Relaxed structures from a DFT study of an adlayer of atomic Al on Ir(100)

They can include metastable forms and reference structures, such as a clean host or a free molecule. Learned potentials proposed many of the starting structures, and made any amorphous part.

A slab (Al12Ir80), relaxed in rev-vdW-DF2 with the first 48 atoms held:
92
Lattice="10.9144 0 0 0 10.9144 0 0 0 22.5" pbc="T T F"
Ir 0 0 6
Ir 2.729 0 6
Ir 5.457 0 6
Ir 8.186 0 6
Ir 0 2.729 6
Ir 2.729 2.729 6
Ir 5.457 2.729 6
Ir 8.186 2.729 6
Ir 0 5.457 6
Ir 2.729 5.457 6
Ir 5.457 5.457 6
Ir 8.186 5.457 6
Ir 0 8.186 6
Ir 2.729 8.186 6
Ir 5.457 8.186 6
Ir 8.186 8.186 6
Ir 1.364 1.364 7.929
Ir 4.093 1.364 7.929
Ir 6.822 1.364 7.929
Ir 9.55 1.364 7.929
Ir 1.364 4.093 7.929
Ir 4.093 4.093 7.929
Ir 6.822 4.093 7.929
Ir 9.55 4.093 7.929
Ir 1.364 6.822 7.929
Ir 4.093 6.822 7.929
Ir 6.822 6.822 7.929
Ir 9.55 6.822 7.929
Ir 1.364 9.55 7.929
Ir 4.093 9.55 7.929
Ir 6.822 9.55 7.929
Ir 9.55 9.55 7.929
Ir 0 0 9.859
Ir 2.729 0 9.859
Ir 5.457 0 9.859
Ir 8.186 0 9.859
Ir 0 2.729 9.859
Ir 2.729 2.729 9.859
Ir 5.457 2.729 9.859
Ir 8.186 2.729 9.859
Ir 0 5.457 9.859
Ir 2.729 5.457 9.859
Ir 5.457 5.457 9.859
Ir 8.186 5.457 9.859
Ir 0 8.186 9.859
Ir 2.729 8.186 9.859
Ir 5.457 8.186 9.859
Ir 8.186 8.186 9.859
Ir 1.373 1.371 11.787
Ir 4.1 1.355 11.787
Ir 6.815 1.37 11.795
Ir 9.541 1.355 11.804
Ir 1.358 4.087 11.795
Ir 4.084 4.102 11.804
Ir 6.83 4.086 11.787
Ir 9.557 4.102 11.787
Ir 1.374 6.812 11.804
Ir 4.099 6.828 11.795
Ir 6.815 6.813 11.787
Ir 9.541 6.828 11.787
Ir 4.084 9.543 11.787
Ir 9.556 9.544 11.795
Ir 1.357 9.559 11.787
Ir 6.831 9.559 11.804
Ir 0.002 0.006 13.725
Ir 2.729 0 13.718
Ir 8.186 0 13.706
Ir 2.735 2.727 13.725
Ir 5.451 2.735 13.7
Ir 8.192 2.731 13.725
Ir 10.908 2.722 13.701
Ir 2.729 5.457 13.706
Ir 5.459 5.451 13.725
Ir 8.186 5.457 13.717
Ir 10.912 5.463 13.725
Ir 0.006 8.179 13.7
Ir 2.723 8.188 13.724
Ir 5.463 8.192 13.701
Ir 8.18 8.184 13.725
Ir 5.455 10.909 13.725
Al 6.9 1.286 15.384
Al 1.284 1.388 15.42
Al 4.117 1.444 15.42
Al 9.574 4.013 15.42
Al 6.741 4.069 15.42
Al 1.443 4.172 15.383
Al 4.014 6.743 15.384
Al 9.631 6.845 15.42
Al 6.798 6.902 15.42
Al 1.341 9.47 15.42
Al 4.173 9.526 15.42
Al 9.471 9.629 15.383

A slab (Al12Ir80), relaxed in rev-vdW-DF2 with the first 48 atoms held:
92
Lattice="10.9144 0 0 0 10.9144 0 0 0 22.5" pbc="T T F"
Ir 0 0 6
Ir 2.729 0 6
Ir 5.457 0 6
Ir 8.186 0 6
Ir 0 2.729 6
Ir 2.729 2.729 6
Ir 5.457 2.729 6
Ir 8.186 2.729 6
Ir 0 5.457 6
Ir 2.729 5.457 6
Ir 5.457 5.457 6
Ir 8.186 5.457 6
Ir 0 8.186 6
Ir 2.729 8.186 6
Ir 5.457 8.186 6
Ir 8.186 8.186 6
Ir 1.364 1.364 7.929
Ir 4.093 1.364 7.929
Ir 6.822 1.364 7.929
Ir 9.55 1.364 7.929
Ir 1.364 4.093 7.929
Ir 4.093 4.093 7.929
Ir 6.822 4.093 7.929
Ir 9.55 4.093 7.929
Ir 1.364 6.822 7.929
Ir 4.093 6.822 7.929
Ir 6.822 6.822 7.929
Ir 9.55 6.822 7.929
Ir 1.364 9.55 7.929
Ir 4.093 9.55 7.929
Ir 6.822 9.55 7.929
Ir 9.55 9.55 7.929
Ir 0 0 9.859
Ir 2.729 0 9.859
Ir 5.457 0 9.859
Ir 8.186 0 9.859
Ir 0 2.729 9.859
Ir 2.729 2.729 9.859
Ir 5.457 2.729 9.859
Ir 8.186 2.729 9.859
Ir 0 5.457 9.859
Ir 2.729 5.457 9.859
Ir 5.457 5.457 9.859
Ir 8.186 5.457 9.859
Ir 0 8.186 9.859
Ir 2.729 8.186 9.859
Ir 5.457 8.186 9.859
Ir 8.186 8.186 9.859
Ir 1.363 1.363 11.772
Ir 4.093 1.364 11.806
Ir 6.823 1.365 11.771
Ir 9.55 1.364 11.826
Ir 1.364 4.093 11.806
Ir 4.094 4.094 11.772
Ir 6.822 4.093 11.827
Ir 9.549 4.092 11.772
Ir 1.365 6.823 11.771
Ir 4.093 6.822 11.826
Ir 6.82 6.82 11.771
Ir 9.55 6.821 11.806
Ir 4.092 9.549 11.771
Ir 1.364 9.55 11.826
Ir 6.821 9.55 11.806
Ir 9.551 9.551 11.771
Ir 0 0 13.694
Ir 2.732 0.003 13.729
Ir 5.458 -0.001 13.713
Ir 0.003 2.731 13.729
Ir 2.729 2.729 13.713
Ir 5.454 2.725 13.729
Ir 8.186 2.728 13.694
Ir 0 5.457 13.714
Ir 2.726 5.454 13.729
Ir 5.457 5.457 13.694
Ir 8.189 5.461 13.73
Ir 2.729 8.186 13.694
Ir 5.461 8.189 13.728
Ir 8.185 8.186 13.709
Ir 10.911 8.183 13.729
Ir 8.182 10.911 13.729
Al 1.268 1.267 15.384
Al 6.919 1.46 15.386
Al 9.453 3.997 15.384
Al 4.19 4.189 15.385
Al 6.725 6.726 15.386
Al 1.46 6.919 15.384
Al 3.997 9.453 15.385
Al 9.646 9.647 15.386
Al 4.093 1.364 15.464
Al 1.365 4.093 15.464
Al 9.549 6.823 15.465
Al 6.822 9.549 15.468

A slab (Al14Ir80), relaxed in rev-vdW-DF2 with the first 48 atoms held:
94
Lattice="10.9144 0 0 0 10.9144 0 0 0 22.5" pbc="T T F"
Ir 0 0 6
Ir 2.729 0 6
Ir 5.457 0 6
Ir 8.186 0 6
Ir 0 2.729 6
Ir 2.729 2.729 6
Ir 5.457 2.729 6
Ir 8.186 2.729 6
Ir 0 5.457 6
Ir 2.729 5.457 6
Ir 5.457 5.457 6
Ir 8.186 5.457 6
Ir 0 8.186 6
Ir 2.729 8.186 6
Ir 5.457 8.186 6
Ir 8.186 8.186 6
Ir 1.364 1.364 7.929
Ir 4.093 1.364 7.929
Ir 6.822 1.364 7.929
Ir 9.55 1.364 7.929
Ir 1.364 4.093 7.929
Ir 4.093 4.093 7.929
Ir 6.822 4.093 7.929
Ir 9.55 4.093 7.929
Ir 1.364 6.822 7.929
Ir 4.093 6.822 7.929
Ir 6.822 6.822 7.929
Ir 9.55 6.822 7.929
Ir 1.364 9.55 7.929
Ir 4.093 9.55 7.929
Ir 6.822 9.55 7.929
Ir 9.55 9.55 7.929
Ir 0 0 9.859
Ir 2.729 0 9.859
Ir 5.457 0 9.859
Ir 8.186 0 9.859
Ir 0 2.729 9.859
Ir 2.729 2.729 9.859
Ir 5.457 2.729 9.859
Ir 8.186 2.729 9.859
Ir 0 5.457 9.859
Ir 2.729 5.457 9.859
Ir 5.457 5.457 9.859
Ir 8.186 5.457 9.859
Ir 0 8.186 9.859
Ir 2.729 8.186 9.859
Ir 5.457 8.186 9.859
Ir 8.186 8.186 9.859
Ir 1.363 1.364 11.806
Ir 4.092 1.37 11.775
Ir 6.82 1.364 11.805
Ir 9.55 1.359 11.775
Ir 1.369 4.093 11.775
Ir 4.093 4.093 11.784
Ir 6.815 4.093 11.775
Ir 9.549 4.093 11.802
Ir 1.363 6.821 11.805
Ir 4.093 6.816 11.775
Ir 6.82 6.821 11.806
Ir 9.549 6.827 11.775
Ir 6.826 9.55 11.774
Ir 1.358 9.551 11.775
Ir 4.092 9.55 11.802
Ir 9.55 9.55 11.783
Ir 2.732 2.731 13.742
Ir 5.455 2.731 13.744
Ir 8.19 2.731 13.708
Ir 10.911 2.733 13.712
Ir 2.732 5.455 13.742
Ir 5.455 5.454 13.745
Ir 8.19 5.454 13.711
Ir 10.912 5.454 13.711
Ir 2.732 8.189 13.708
Ir 5.454 8.19 13.712
Ir 8.189 8.189 13.74
Ir 10.912 8.188 13.743
Ir 2.733 10.911 13.711
Ir 5.455 10.911 13.711
Ir 8.189 10.912 13.74
Ir 10.912 10.911 13.745
Al 4.093 1.238 15.443
Al 9.549 1.491 15.443
Al 1.238 4.093 15.444
Al 6.949 4.092 15.441
Al 9.55 6.696 15.443
Al 4.092 6.949 15.443
Al 1.491 9.549 15.442
Al 6.696 9.55 15.445
Al 1.363 1.365 15.507
Al 6.821 1.363 15.507
Al 4.092 4.093 15.462
Al 1.363 6.821 15.507
Al 6.821 6.823 15.507
Al 9.548 9.55 15.463

A slab (Al14Ir80), relaxed in rev-vdW-DF2 with the first 48 atoms held:
94
Lattice="10.9144 0 0 0 10.9144 0 0 0 22.5" pbc="T T F"
Ir 0 0 6
Ir 2.729 0 6
Ir 5.457 0 6
Ir 8.186 0 6
Ir 0 2.729 6
Ir 2.729 2.729 6
Ir 5.457 2.729 6
Ir 8.186 2.729 6
Ir 0 5.457 6
Ir 2.729 5.457 6
Ir 5.457 5.457 6
Ir 8.186 5.457 6
Ir 0 8.186 6
Ir 2.729 8.186 6
Ir 5.457 8.186 6
Ir 8.186 8.186 6
Ir 1.364 1.364 7.929
Ir 4.093 1.364 7.929
Ir 6.822 1.364 7.929
Ir 9.55 1.364 7.929
Ir 1.364 4.093 7.929
Ir 4.093 4.093 7.929
Ir 6.822 4.093 7.929
Ir 9.55 4.093 7.929
Ir 1.364 6.822 7.929
Ir 4.093 6.822 7.929
Ir 6.822 6.822 7.929
Ir 9.55 6.822 7.929
Ir 1.364 9.55 7.929
Ir 4.093 9.55 7.929
Ir 6.822 9.55 7.929
Ir 9.55 9.55 7.929
Ir 0 0 9.859
Ir 2.729 0 9.859
Ir 5.457 0 9.859
Ir 8.186 0 9.859
Ir 0 2.729 9.859
Ir 2.729 2.729 9.859
Ir 5.457 2.729 9.859
Ir 8.186 2.729 9.859
Ir 0 5.457 9.859
Ir 2.729 5.457 9.859
Ir 5.457 5.457 9.859
Ir 8.186 5.457 9.859
Ir 0 8.186 9.859
Ir 2.729 8.186 9.859
Ir 5.457 8.186 9.859
Ir 8.186 8.186 9.859
Ir 1.353 1.365 11.807
Ir 4.092 1.364 11.786
Ir 6.83 1.363 11.806
Ir 9.55 1.364 11.759
Ir 1.369 4.093 11.776
Ir 4.092 4.093 11.798
Ir 6.815 4.093 11.778
Ir 9.549 4.093 11.784
Ir 1.353 6.822 11.807
Ir 4.093 6.821 11.786
Ir 6.83 6.821 11.806
Ir 9.55 6.822 11.759
Ir 1.368 9.551 11.776
Ir 4.093 9.551 11.798
Ir 6.815 9.55 11.777
Ir 9.549 9.55 11.784
Ir 8.201 2.734 13.697
Ir 10.899 2.736 13.702
Ir 8.203 5.451 13.7
Ir 10.9 5.45 13.701
Ir 2.723 8.188 13.748
Ir 8.201 8.191 13.698
Ir 10.899 8.193 13.703
Ir 8.203 10.908 13.7
Ir 10.9 10.907 13.701
Ir 2.723 2.73 13.752
Ir 5.464 2.73 13.755
Ir 2.723 5.456 13.757
Ir 5.465 5.456 13.761
Ir 5.463 8.188 13.754
Ir 2.723 10.913 13.754
Ir 5.464 10.912 13.758
Al 9.55 1.365 15.378
Al 1.207 4.093 15.437
Al 6.981 4.092 15.435
Al 9.55 6.821 15.378
Al 6.98 9.549 15.435
Al 1.209 9.55 15.437
Al 1.31 1.365 15.495
Al 4.092 1.364 15.509
Al 6.875 1.364 15.497
Al 4.093 4.091 15.491
Al 1.311 6.824 15.495
Al 4.091 6.825 15.508
Al 6.875 6.822 15.497
Al 4.092 9.549 15.494

A slab (Al14Ir80), relaxed in rev-vdW-DF2 with the first 48 atoms held:
94
Lattice="10.9144 0 0 0 10.9144 0 0 0 22.5" pbc="T T F"
Ir 0 0 6
Ir 2.729 0 6
Ir 5.457 0 6
Ir 8.186 0 6
Ir 0 2.729 6
Ir 2.729 2.729 6
Ir 5.457 2.729 6
Ir 8.186 2.729 6
Ir 0 5.457 6
Ir 2.729 5.457 6
Ir 5.457 5.457 6
Ir 8.186 5.457 6
Ir 0 8.186 6
Ir 2.729 8.186 6
Ir 5.457 8.186 6
Ir 8.186 8.186 6
Ir 1.364 1.364 7.929
Ir 4.093 1.364 7.929
Ir 6.822 1.364 7.929
Ir 9.55 1.364 7.929
Ir 1.364 4.093 7.929
Ir 4.093 4.093 7.929
Ir 6.822 4.093 7.929
Ir 9.55 4.093 7.929
Ir 1.364 6.822 7.929
Ir 4.093 6.822 7.929
Ir 6.822 6.822 7.929
Ir 9.55 6.822 7.929
Ir 1.364 9.55 7.929
Ir 4.093 9.55 7.929
Ir 6.822 9.55 7.929
Ir 9.55 9.55 7.929
Ir 0 0 9.859
Ir 2.729 0 9.859
Ir 5.457 0 9.859
Ir 8.186 0 9.859
Ir 0 2.729 9.859
Ir 2.729 2.729 9.859
Ir 5.457 2.729 9.859
Ir 8.186 2.729 9.859
Ir 0 5.457 9.859
Ir 2.729 5.457 9.859
Ir 5.457 5.457 9.859
Ir 8.186 5.457 9.859
Ir 0 8.186 9.859
Ir 2.729 8.186 9.859
Ir 5.457 8.186 9.859
Ir 8.186 8.186 9.859
Ir 1.378 1.365 11.778
Ir 4.088 1.372 11.796
Ir 6.818 1.361 11.755
Ir 9.54 1.374 11.789
Ir 1.369 4.085 11.796
Ir 4.08 4.092 11.778
Ir 6.831 4.083 11.789
Ir 9.553 4.096 11.755
Ir 1.382 6.839 11.798
Ir 4.079 6.835 11.819
Ir 6.823 6.835 11.778
Ir 9.542 6.827 11.796
Ir 1.378 9.536 11.819
Ir 4.075 9.533 11.798
Ir 6.83 9.545 11.796
Ir 9.549 9.537 11.778
Ir 2.731 0.005 13.72
Ir 5.46 0.003 13.684
Ir 8.186 0.016 13.698
Ir 10.909 0.005 13.661
Ir 5.473 2.729 13.698
Ir 8.186 2.729 13.666
Ir 10.899 2.728 13.698
Ir 8.186 5.441 13.698
Ir 2.727 5.453 13.72
Ir 5.463 5.452 13.661
Ir 10.912 5.455 13.684
Ir 5.462 8.188 13.72
Ir 10.91 8.184 13.72
Ir 2.729 2.729 13.82
Ir 8.186 8.186 13.82
Ir 2.729 8.186 14.202
Al 1.208 1.368 15.439
Al 6.95 1.493 15.38
Al 9.422 3.965 15.38
Al 4.249 4.09 15.439
Al 6.825 6.666 15.439
Al 9.547 9.706 15.439
Al 4.138 1.381 15.486
Al 1.319 4.076 15.486
Al 9.534 6.777 15.486
Al 6.838 9.595 15.486
Al 1.271 6.728 15.555
Al 4.192 6.722 15.552
Al 1.265 9.649 15.552
Al 4.186 9.643 15.555

A slab (Al14Ir80), relaxed in rev-vdW-DF2 with the first 48 atoms held:
94
Lattice="10.9144 0 0 0 10.9144 0 0 0 22.5" pbc="T T F"
Ir 0 0 6
Ir 2.729 0 6
Ir 5.457 0 6
Ir 8.186 0 6
Ir 0 2.729 6
Ir 2.729 2.729 6
Ir 5.457 2.729 6
Ir 8.186 2.729 6
Ir 0 5.457 6
Ir 2.729 5.457 6
Ir 5.457 5.457 6
Ir 8.186 5.457 6
Ir 0 8.186 6
Ir 2.729 8.186 6
Ir 5.457 8.186 6
Ir 8.186 8.186 6
Ir 1.364 1.364 7.929
Ir 4.093 1.364 7.929
Ir 6.822 1.364 7.929
Ir 9.55 1.364 7.929
Ir 1.364 4.093 7.929
Ir 4.093 4.093 7.929
Ir 6.822 4.093 7.929
Ir 9.55 4.093 7.929
Ir 1.364 6.822 7.929
Ir 4.093 6.822 7.929
Ir 6.822 6.822 7.929
Ir 9.55 6.822 7.929
Ir 1.364 9.55 7.929
Ir 4.093 9.55 7.929
Ir 6.822 9.55 7.929
Ir 9.55 9.55 7.929
Ir 0 0 9.859
Ir 2.729 0 9.859
Ir 5.457 0 9.859
Ir 8.186 0 9.859
Ir 0 2.729 9.859
Ir 2.729 2.729 9.859
Ir 5.457 2.729 9.859
Ir 8.186 2.729 9.859
Ir 0 5.457 9.859
Ir 2.729 5.457 9.859
Ir 5.457 5.457 9.859
Ir 8.186 5.457 9.859
Ir 0 8.186 9.859
Ir 2.729 8.186 9.859
Ir 5.457 8.186 9.859
Ir 8.186 8.186 9.859
Ir 1.363 1.375 11.771
Ir 4.092 1.363 11.802
Ir 6.821 1.367 11.808
Ir 9.553 1.364 11.801
Ir 1.363 4.082 11.771
Ir 4.092 4.094 11.802
Ir 6.821 4.09 11.808
Ir 9.553 4.094 11.802
Ir 1.364 6.816 11.764
Ir 4.094 6.828 11.783
Ir 6.821 6.818 11.786
Ir 9.549 6.828 11.782
Ir 4.094 9.544 11.783
Ir 9.549 9.544 11.782
Ir 1.364 9.556 11.764
Ir 6.821 9.554 11.786
Ir 0.017 5.471 13.678
Ir 2.711 5.47 13.677
Ir 0.026 8.186 13.653
Ir 2.703 8.186 13.653
Ir 5.452 8.186 13.719
Ir 8.191 8.186 13.722
Ir 0.016 10.9 13.678
Ir 2.711 10.901 13.677
Ir 0.014 2.729 13.771
Ir 2.716 2.729 13.756
Ir 5.447 2.729 13.794
Ir 8.195 2.729 13.784
Ir 5.446 5.476 13.772
Ir 8.198 5.475 13.766
Ir 5.445 10.896 13.774
Ir 8.198 10.897 13.764
Al 1.366 1.215 15.44
Al 1.365 4.242 15.44
Al 3.888 6.86 15.433
Al 9.755 6.859 15.433
Al 3.888 9.511 15.433
Al 9.755 9.512 15.434
Al 4.042 1.322 15.5
Al 6.825 1.343 15.512
Al 9.595 1.319 15.5
Al 4.043 4.136 15.5
Al 6.824 4.114 15.512
Al 9.596 4.138 15.5
Al 6.822 6.85 15.484
Al 6.823 9.521 15.484

A slab (Al16Ir80), relaxed in rev-vdW-DF2 with the first 48 atoms held:
96
Lattice="10.9144 0 0 0 10.9144 0 0 0 22.5" pbc="T T F"
Ir 0 0 6
Ir 2.729 0 6
Ir 5.457 0 6
Ir 8.186 0 6
Ir 0 2.729 6
Ir 2.729 2.729 6
Ir 5.457 2.729 6
Ir 8.186 2.729 6
Ir 0 5.457 6
Ir 2.729 5.457 6
Ir 5.457 5.457 6
Ir 8.186 5.457 6
Ir 0 8.186 6
Ir 2.729 8.186 6
Ir 5.457 8.186 6
Ir 8.186 8.186 6
Ir 1.364 1.364 7.929
Ir 4.093 1.364 7.929
Ir 6.822 1.364 7.929
Ir 9.55 1.364 7.929
Ir 1.364 4.093 7.929
Ir 4.093 4.093 7.929
Ir 6.822 4.093 7.929
Ir 9.55 4.093 7.929
Ir 1.364 6.822 7.929
Ir 4.093 6.822 7.929
Ir 6.822 6.822 7.929
Ir 9.55 6.822 7.929
Ir 1.364 9.55 7.929
Ir 4.093 9.55 7.929
Ir 6.822 9.55 7.929
Ir 9.55 9.55 7.929
Ir 0 0 9.859
Ir 2.729 0 9.859
Ir 5.457 0 9.859
Ir 8.186 0 9.859
Ir 0 2.729 9.859
Ir 2.729 2.729 9.859
Ir 5.457 2.729 9.859
Ir 8.186 2.729 9.859
Ir 0 5.457 9.859
Ir 2.729 5.457 9.859
Ir 5.457 5.457 9.859
Ir 8.186 5.457 9.859
Ir 0 8.186 9.859
Ir 2.729 8.186 9.859
Ir 5.457 8.186 9.859
Ir 8.186 8.186 9.859
Ir 1.363 1.365 11.78
Ir 4.092 1.364 11.78
Ir 6.821 1.365 11.78
Ir 9.549 1.365 11.78
Ir 1.362 4.093 11.78
Ir 4.093 4.093 11.78
Ir 6.821 4.093 11.78
Ir 9.549 4.093 11.781
Ir 1.362 6.822 11.78
Ir 4.092 6.822 11.78
Ir 6.821 6.821 11.78
Ir 9.549 6.821 11.781
Ir 1.363 9.55 11.78
Ir 4.092 9.55 11.78
Ir 9.55 9.55 11.78
Ir 6.82 9.55 11.78
Ir 0 0 13.736
Ir 2.729 0.001 13.734
Ir 5.458 0 13.74
Ir 8.186 -0.001 13.732
Ir 0.001 2.729 13.74
Ir 2.729 2.729 13.735
Ir 5.457 2.729 13.738
Ir 8.186 2.728 13.74
Ir 0.001 5.457 13.738
Ir 2.729 5.457 13.731
Ir 5.457 5.457 13.736
Ir 8.186 5.458 13.741
Ir 0 8.186 13.741
Ir 2.729 8.185 13.738
Ir 5.458 8.185 13.74
Ir 8.186 8.187 13.733
Al 1.366 1.364 15.506
Al 4.092 1.365 15.503
Al 6.822 1.363 15.508
Al 9.55 1.362 15.507
Al 1.366 4.094 15.509
Al 4.092 4.094 15.507
Al 6.82 4.093 15.507
Al 9.551 4.093 15.507
Al 1.366 6.82 15.507
Al 4.092 6.819 15.504
Al 6.822 6.822 15.508
Al 9.55 6.823 15.507
Al 1.365 9.552 15.503
Al 4.092 9.551 15.501
Al 6.825 9.55 15.508
Al 9.549 9.551 15.508

A slab (Al16Ir80), relaxed in rev-vdW-DF2 with the first 48 atoms held:
96
Lattice="10.9144 0 0 0 10.9144 0 0 0 22.5" pbc="T T F"
Ir 0 0 6
Ir 2.729 0 6
Ir 5.457 0 6
Ir 8.186 0 6
Ir 0 2.729 6
Ir 2.729 2.729 6
Ir 5.457 2.729 6
Ir 8.186 2.729 6
Ir 0 5.457 6
Ir 2.729 5.457 6
Ir 5.457 5.457 6
Ir 8.186 5.457 6
Ir 0 8.186 6
Ir 2.729 8.186 6
Ir 5.457 8.186 6
Ir 8.186 8.186 6
Ir 1.364 1.364 7.929
Ir 4.093 1.364 7.929
Ir 6.822 1.364 7.929
Ir 9.55 1.364 7.929
Ir 1.364 4.093 7.929
Ir 4.093 4.093 7.929
Ir 6.822 4.093 7.929
Ir 9.55 4.093 7.929
Ir 1.364 6.822 7.929
Ir 4.093 6.822 7.929
Ir 6.822 6.822 7.929
Ir 9.55 6.822 7.929
Ir 1.364 9.55 7.929
Ir 4.093 9.55 7.929
Ir 6.822 9.55 7.929
Ir 9.55 9.55 7.929
Ir 0 0 9.859
Ir 2.729 0 9.859
Ir 5.457 0 9.859
Ir 8.186 0 9.859
Ir 0 2.729 9.859
Ir 2.729 2.729 9.859
Ir 5.457 2.729 9.859
Ir 8.186 2.729 9.859
Ir 0 5.457 9.859
Ir 2.729 5.457 9.859
Ir 5.457 5.457 9.859
Ir 8.186 5.457 9.859
Ir 0 8.186 9.859
Ir 2.729 8.186 9.859
Ir 5.457 8.186 9.859
Ir 8.186 8.186 9.859
Ir 9.55 1.365 11.746
Ir 9.55 4.093 11.746
Ir 9.55 6.822 11.746
Ir 9.55 9.55 11.746
Ir 1.374 1.365 11.796
Ir 4.093 1.366 11.815
Ir 6.812 1.366 11.796
Ir 1.373 4.092 11.795
Ir 4.093 4.091 11.815
Ir 6.812 4.091 11.795
Ir 1.374 6.823 11.796
Ir 4.093 6.824 11.814
Ir 6.812 6.823 11.795
Ir 1.374 9.549 11.796
Ir 4.093 9.549 11.815
Ir 6.812 9.549 11.796
Ir 8.221 0 13.655
Ir 10.88 0 13.654
Ir 8.222 2.729 13.655
Ir 10.879 2.729 13.655
Ir 8.22 5.457 13.655
Ir 10.879 5.457 13.655
Ir 8.222 8.186 13.656
Ir 10.879 8.186 13.656
Ir 2.705 0 13.799
Ir 5.482 0 13.794
Ir 2.702 2.729 13.816
Ir 5.484 2.729 13.825
Ir 2.705 5.457 13.795
Ir 5.48 5.457 13.788
Ir 2.702 8.185 13.82
Ir 5.485 8.185 13.823
Al 1.162 1.363 15.457
Al 4.092 1.358 15.506
Al 7.023 1.362 15.457
Al 1.164 4.094 15.457
Al 4.092 4.101 15.507
Al 7.021 4.096 15.456
Al 1.164 6.819 15.456
Al 4.093 6.813 15.507
Al 7.022 6.819 15.457
Al 1.163 9.552 15.456
Al 4.093 9.557 15.506
Al 7.023 9.553 15.458
Al 9.551 0 15.947
Al 9.55 2.729 15.947
Al 9.55 5.457 15.948
Al 9.55 8.186 15.948

A slab (Ir80), relaxed in rev-vdW-DF2 with the first 48 atoms held:
80
Lattice="10.9144 0 0 0 10.9144 0 0 0 22.5" pbc="T T F"
Ir 0 0 6
Ir 2.729 0 6
Ir 5.457 0 6
Ir 8.186 0 6
Ir 0 2.729 6
Ir 2.729 2.729 6
Ir 5.457 2.729 6
Ir 8.186 2.729 6
Ir 0 5.457 6
Ir 2.729 5.457 6
Ir 5.457 5.457 6
Ir 8.186 5.457 6
Ir 0 8.186 6
Ir 2.729 8.186 6
Ir 5.457 8.186 6
Ir 8.186 8.186 6
Ir 1.364 1.364 7.929
Ir 4.093 1.364 7.929
Ir 6.822 1.364 7.929
Ir 9.55 1.364 7.929
Ir 1.364 4.093 7.929
Ir 4.093 4.093 7.929
Ir 6.822 4.093 7.929
Ir 9.55 4.093 7.929
Ir 1.364 6.822 7.929
Ir 4.093 6.822 7.929
Ir 6.822 6.822 7.929
Ir 9.55 6.822 7.929
Ir 1.364 9.55 7.929
Ir 4.093 9.55 7.929
Ir 6.822 9.55 7.929
Ir 9.55 9.55 7.929
Ir 0 0 9.859
Ir 2.729 0 9.859
Ir 5.457 0 9.859
Ir 8.186 0 9.859
Ir 0 2.729 9.859
Ir 2.729 2.729 9.859
Ir 5.457 2.729 9.859
Ir 8.186 2.729 9.859
Ir 0 5.457 9.859
Ir 2.729 5.457 9.859
Ir 5.457 5.457 9.859
Ir 8.186 5.457 9.859
Ir 0 8.186 9.859
Ir 2.729 8.186 9.859
Ir 5.457 8.186 9.859
Ir 8.186 8.186 9.859
Ir 1.364 1.364 11.819
Ir 4.093 1.365 11.82
Ir 6.822 1.364 11.819
Ir 9.551 1.365 11.819
Ir 1.364 4.093 11.82
Ir 4.093 4.093 11.819
Ir 6.822 4.093 11.82
Ir 9.55 4.093 11.82
Ir 1.364 6.822 11.819
Ir 4.093 6.822 11.819
Ir 6.822 6.822 11.819
Ir 9.55 6.823 11.819
Ir 1.364 9.551 11.819
Ir 4.093 9.551 11.819
Ir 6.821 9.55 11.819
Ir 9.55 9.551 11.819
Ir -0.001 0.001 13.638
Ir 2.729 0 13.639
Ir 5.458 0 13.639
Ir 8.187 0.001 13.638
Ir 0 2.728 13.639
Ir 2.728 2.728 13.639
Ir 5.458 2.728 13.639
Ir 8.186 2.727 13.638
Ir 0 5.458 13.639
Ir 2.728 5.457 13.638
Ir 5.457 5.457 13.638
Ir 8.186 5.458 13.639
Ir 0 8.187 13.638
Ir 2.728 8.186 13.638
Ir 5.457 8.185 13.638
Ir 8.185 8.187 13.638
